Relaxed structures: bilayer VIrTe4

The layers stand free in vacuum.

The bilayer (4 Ir, 16 Te and 4 V atoms), relaxed in r2SCAN+rVV10:
24
Lattice="3.8036 0 0 0 12.459 0 0 0 25.92" pbc="T T F"
Te 0 3.893 7.903
Te 0 10.075 7.966
Te 1.902 0.769 8.373
Te 1.902 6.979 8.391
V 1.902 3.258 9.684
Ir 1.902 9.33 9.718
Ir 0 5.755 9.782
V 0 11.844 9.821
Te 0 1.861 11.141
Te 0 8.101 11.067
Te 1.902 5.029 11.524
Te 1.902 11.208 11.595
Te 1.902 8.577 14.296
Te 1.902 2.362 14.365
Te 0 5.46 14.804
Te 0 11.698 14.812
Ir 0 3.117 16.102
V 0 9.208 16.063
Ir 1.902 6.69 16.159
V 1.902 0.634 16.251
Te 1.902 4.35 17.489
Te 1.902 10.593 17.525
Te 0 7.434 17.914
Te 0 1.284 18.017

One layer alone (2 Ir, 8 Te and 2 V atoms), relaxed in r2SCAN+rVV10:
12
Lattice="3.8036 0 0 0 12.459 0 0 0 25.92" pbc="T T F"
Te 1.902 8.588 14.322
Te 1.902 2.367 14.374
Te 0 11.677 14.667
Te 0 5.475 14.798
Ir 0 3.12 16.115
V 0 9.26 16.095
V 1.902 0.564 16.205
Ir 1.902 6.704 16.185
Te 1.902 4.35 17.5
Te 1.902 10.606 17.633
Te 0 7.458 17.926
Te 0 1.237 17.978
